Relaxed structures: P21/c Ba3P14(011) on P63/mmc WS2(0001)

1 cell of Ba3P14(011) on 12 of WS2(0001), with [100] along [11-20]; the film is strained by +0.4% and −3.1% in the plane and +1.5% along its normal. The learned potential PET-MAD placed the film on the substrate, for up to three pairs of terminations. DFT then relaxed up to 6 Å on each side of the interface, with the rest of the substrate held and the rest of the film rigid, and the same atoms of each slab alone.

The interface (18 Ba, 84 P, 96 S and 48 W atoms), relaxed in r2SCAN+rVV10:
246
Lattice="-6.3348 0 0 0 -16.4583 0 0 0 64" pbc="T T F"
S -4.75 -15.545 7.29
S -1.583 -15.545 7.29
S -6.334 -12.802 7.29
S -3.166 -12.802 7.29
S -4.75 -10.059 7.29
S -1.583 -10.059 7.29
S -6.334 -7.316 7.29
S -3.166 -7.316 7.29
S -4.75 -4.573 7.29
S -1.583 -4.573 7.29
S -6.334 -1.83 7.29
S -3.166 -1.83 7.29
W -3.168 -14.631 8.851
W -0.001 -14.631 8.851
W -4.752 -11.888 8.851
W -1.584 -11.888 8.851
W -3.168 -9.145 8.851
W -0.001 -9.145 8.851
W -4.752 -6.402 8.851
W -1.584 -6.402 8.851
W -3.168 -3.659 8.851
W -0.001 -3.659 8.851
W -4.752 -0.916 8.851
W -1.584 -0.916 8.851
S -4.751 -15.544 10.414
S -1.584 -15.544 10.414
S -3.167 -12.801 10.414
S 0 -12.801 10.414
S -4.751 -10.058 10.414
S -1.584 -10.058 10.414
S -3.167 -7.315 10.414
S 0 -7.315 10.414
S -4.751 -4.572 10.414
S -1.584 -4.572 10.414
S -3.167 -1.829 10.414
S 0 -1.829 10.414
S -3.167 -14.63 13.466
S 0 -14.63 13.466
S -4.751 -11.887 13.466
S -1.584 -11.887 13.466
S -3.167 -9.143 13.466
S 0 -9.143 13.466
S -4.751 -6.401 13.466
S -1.584 -6.401 13.466
S -3.167 -3.657 13.466
S 0 -3.657 13.466
S -4.751 -0.914 13.466
S -1.584 -0.914 13.466
W -4.751 -15.544 15.028
W -1.584 -15.544 15.028
W -3.167 -12.801 15.028
W 0 -12.801 15.028
W -4.751 -10.058 15.028
W -1.584 -10.058 15.028
W -3.167 -7.315 15.028
W 0 -7.315 15.028
W -4.751 -4.572 15.028
W -1.584 -4.572 15.028
W -3.167 -1.829 15.028
W 0 -1.829 15.028
S -3.167 -14.63 16.59
S 0 -14.63 16.59
S -4.751 -11.887 16.59
S -1.584 -11.887 16.59
S -3.167 -9.143 16.59
S 0 -9.143 16.59
S -4.751 -6.401 16.59
S -1.584 -6.401 16.59
S -3.167 -3.657 16.59
S 0 -3.657 16.59
S -4.751 -0.914 16.59
S -1.584 -0.914 16.59
S -4.751 -15.544 19.676
S -1.584 -15.544 19.676
S -3.167 -12.801 19.676
S 0 -12.801 19.676
S -4.751 -10.058 19.676
S -1.584 -10.058 19.676
S -3.167 -7.315 19.676
S 0 -7.315 19.676
S -4.751 -4.572 19.676
S -1.584 -4.572 19.676
S -3.167 -1.829 19.676
S 0 -1.829 19.676
W -3.167 -14.63 21.238
W 0 -14.63 21.238
W -4.751 -11.887 21.238
W -1.584 -11.887 21.238
W -3.167 -9.143 21.238
W 0 -9.143 21.238
W -4.751 -6.401 21.238
W -1.584 -6.401 21.238
W -3.167 -3.657 21.238
W 0 -3.657 21.238
W -4.751 -0.914 21.238
W -1.584 -0.914 21.238
S -4.751 -15.544 22.799
S -1.584 -15.544 22.799
S -3.167 -12.801 22.799
S 0 -12.801 22.799
S -4.751 -10.058 22.799
S -1.584 -10.058 22.799
S -3.167 -7.315 22.799
S 0 -7.315 22.799
S -4.751 -4.572 22.799
S -1.584 -4.572 22.799
S -3.167 -1.829 22.799
S 0 -1.829 22.799
S -6.328 -14.638 25.881
S -3.149 -14.641 25.882
S -4.742 -11.884 25.917
S -1.571 -11.884 25.914
S -6.324 -9.156 25.948
S -3.159 -9.156 25.948
S -4.742 -6.431 25.944
S -1.575 -6.431 25.944
S -6.328 -3.696 25.909
S -3.159 -3.692 25.916
S -4.743 -0.948 25.878
S -1.579 -0.945 25.881
W -4.742 -15.569 27.425
W -1.568 -15.578 27.445
W -6.326 -12.817 27.466
W -3.154 -12.815 27.461
W -4.741 -10.075 27.51
W -1.573 -10.076 27.507
W -6.326 -7.333 27.515
W -3.158 -7.333 27.515
W -4.745 -4.59 27.487
W -1.574 -4.59 27.489
W -6.332 -1.852 27.45
W -3.159 -1.847 27.46
S -6.313 -14.662 29
S -3.155 -14.664 28.987
S -4.739 -11.928 29.049
S -1.574 -11.924 29.048
S -6.327 -3.66 29.04
S -3.16 -3.66 29.046
S -4.753 -0.925 29.004
S -1.574 -0.939 29.022
S -6.326 -9.166 29.078
S -3.156 -9.166 29.078
S -4.743 -6.405 29.074
S -1.575 -6.405 29.074
P -1.398 -15.384 31.873
Ba -4.452 -14.37 32.011
P -3.611 -1.684 32.006
P -0.096 -2.524 32.571
P -6.319 -0.372 32.645
P -2.164 -2.956 33.004
P -5.266 -11.241 33.343
P -3.221 -11.805 33.748
P -1.606 -15.937 33.961
Ba -4.599 -4.611 34.028
P -3.101 -1.214 34.04
P -0.188 -12.942 34.258
P -0.691 -6.881 34.665
P -5.057 -14.243 35.173
P -6.21 -10.966 35.348
P -3.524 -12.782 35.706
Ba -2.622 -9.28 35.761
Ba -5.823 -0.951 35.81
P -1.882 -5.51 35.894
P -5.526 -7.364 36.14
P -0.346 -4.08 36.503
P -4.757 -11.379 36.871
P -5.261 -5.451 37.373
Ba -0.801 -13.561 37.61
P -3.756 -2.539 37.644
P -2.286 -0.973 37.637
P -2.199 -6.609 37.778
P -0.159 -7.156 38.195
P -3.321 -15.601 38.393
P -1.871 -10.668 38.704
P -5.356 -16.146 38.815
P -5.003 -1.801 39.291
Ba -1.404 -3.851 39.539
P -3.306 -11.916 39.731
P -2.069 -0.352 39.829
Ba -3.954 -8.417 40.005
P -0.362 -10.474 40.272
P -0.013 -12.587 40.757
P -3.493 -1.613 40.854
P -2.054 -13.122 41.171
P -5.202 -5.099 41.377
P -3.163 -5.659 41.782
P -3.083 -11.29 41.916
P -1.612 -9.724 41.911
Ba -4.555 -15.181 41.961
P -0.121 -6.806 42.164
P -0.556 -0.879 42.746
P -5.02 -8.126 43.097
P -6.227 -4.869 43.348
P -3.508 -6.677 43.701
Ba -5.828 -11.304 43.799
Ba -2.665 -3.081 43.798
P -1.805 -15.944 43.892
P -5.418 -1.29 44.256
P -0.301 -14.484 44.484
P -4.758 -5.294 44.859
P -5.205 -15.797 45.432
Ba -0.753 -7.45 45.644
P -3.708 -12.887 45.678
P -2.238 -11.321 45.671
P -2.151 -0.498 45.812
P -0.112 -1.046 46.229
P -3.273 -9.49 46.427
P -1.823 -4.557 46.738
P -5.308 -10.035 46.849
P -4.955 -12.148 47.325
Ba -1.356 -14.199 47.573
P -3.258 -5.805 47.765
P -2.021 -10.7 47.863
Ba -3.906 -2.306 48.039
P -0.314 -4.363 48.306
P -6.3 -6.476 48.791
P -3.445 -11.96 48.888
P -2.006 -7.011 49.205
P -5.154 -15.446 49.411
P -3.115 -16.007 49.816
P -3.035 -5.179 49.95
P -1.565 -3.613 49.946
Ba -4.507 -9.071 49.995
P -0.073 -0.695 50.199
P -0.46 -11.275 50.807
P -4.972 -2.082 51.048
P -6.137 -15.258 51.461
P -3.46 -0.65 51.689
Ba -2.705 -13.355 51.812
Ba -5.841 -5.242 51.803
P -1.764 -9.87 51.878
P -5.35 -11.545 52.373
P -0.31 -8.335 52.396
P -4.65 -15.757 52.937
P -5.184 -9.539 53.432
Ba -0.736 -1.596 53.43
P -3.536 -6.575 53.54
P -2.094 -10.833 53.833
P -2.088 -5.026 53.888
P -0.041 -11.246 54.339
P -5.245 -3.901 54.821
P -3.21 -3.298 54.809
P -4.921 -6.037 55.165
Ba -1.385 -7.996 55.422
P -2.124 -4.702 56.177
P -3.611 -6.048 56.905

The strained slab of P21/c Ba3P14(011) alone (18 Ba and 84 P atoms), relaxed in r2SCAN+rVV10:
102
Lattice="-6.3348 0 0 0 -16.4583 0 0 0 40.32" pbc="T T F"
P -1.662 -0.17 7.046
P -3.153 -1.52 7.754
Ba -3.896 -14.712 8.543
P -0.359 -0.174 8.79
P -2.07 -2.922 9.139
P -0.026 -2.327 9.111
P -5.212 -11.392 9.627
P -3.171 -11.857 10.121
P -3.188 -1.208 10.074
P -1.755 -16.107 10.42
P -0.092 -13.106 10.528
Ba -4.544 -4.59 10.522
P -0.62 -6.915 11.035
P -4.982 -14.328 11.551
P -6.223 -11.094 11.594
P -3.491 -12.82 12.079
Ba -2.566 -9.343 12.13
Ba -5.777 -0.957 12.13
P -1.82 -5.559 12.268
P -5.467 -7.403 12.517
P -0.308 -4.122 12.906
P -4.793 -11.415 13.163
P -5.225 -5.498 13.778
Ba -0.763 -13.625 13.972
P -3.717 -2.604 14.005
P -2.247 -1.038 13.999
P -2.16 -6.673 14.139
P -0.121 -7.221 14.557
P -3.282 -15.665 14.754
P -1.832 -10.732 15.066
P -5.317 -16.21 15.177
P -4.964 -1.865 15.653
Ba -1.365 -3.916 15.901
P -3.267 -11.98 16.093
P -2.03 -0.416 16.191
Ba -3.915 -8.481 16.367
P -0.323 -10.538 16.633
P -6.309 -12.651 17.119
P -3.454 -1.677 17.216
P -2.015 -13.186 17.532
P -5.163 -5.163 17.739
P -3.124 -5.723 18.144
Ba -4.516 -15.246 18.323
P -3.044 -11.354 18.278
P -1.574 -9.788 18.273
P -0.082 -6.87 18.526
P -0.518 -0.944 19.108
P -4.981 -8.19 19.459
P -6.188 -4.933 19.71
P -3.47 -6.741 20.062
Ba -5.789 -11.368 20.161
Ba -2.626 -3.145 20.16
P -1.766 -16.009 20.253
P -5.379 -1.354 20.618
P -0.262 -14.548 20.846
P -4.719 -5.358 21.221
P -5.166 -15.862 21.793
P -3.669 -12.951 22.04
P -2.199 -11.385 22.033
Ba -0.715 -7.514 22.006
P -2.112 -0.562 22.173
P -0.073 -1.11 22.591
P -3.234 -9.554 22.788
P -1.784 -4.621 23.1
P -5.269 -10.1 23.211
P -4.916 -12.213 23.687
Ba -1.317 -14.263 23.935
P -3.219 -5.87 24.127
P -1.983 -10.764 24.225
Ba -3.867 -2.37 24.401
P -0.275 -4.427 24.667
P -6.261 -6.541 25.153
P -3.406 -12.024 25.25
P -1.967 -7.076 25.567
P -5.115 -15.511 25.773
P -3.076 -16.071 26.178
P -2.996 -5.243 26.312
P -1.526 -3.678 26.307
Ba -4.468 -9.135 26.357
P -0.034 -0.759 26.56
P -0.421 -11.339 27.169
P -4.933 -2.146 27.41
P -6.099 -15.323 27.822
P -3.421 -0.714 28.05
Ba -2.667 -13.419 28.174
P -1.725 -9.934 28.24
Ba -5.802 -5.307 28.165
P -5.311 -11.609 28.735
P -0.272 -8.399 28.758
P -4.612 -15.821 29.298
P -5.145 -9.603 29.793
Ba -0.698 -1.66 29.792
P -3.498 -6.64 29.902
P -2.055 -10.898 30.195
P -2.049 -5.09 30.249
P -0.002 -11.31 30.701
P -5.206 -3.965 31.183
P -3.171 -3.362 31.17
P -4.883 -6.102 31.527
Ba -1.346 -8.06 31.783
P -2.086 -4.766 32.539
P -3.572 -6.112 33.267
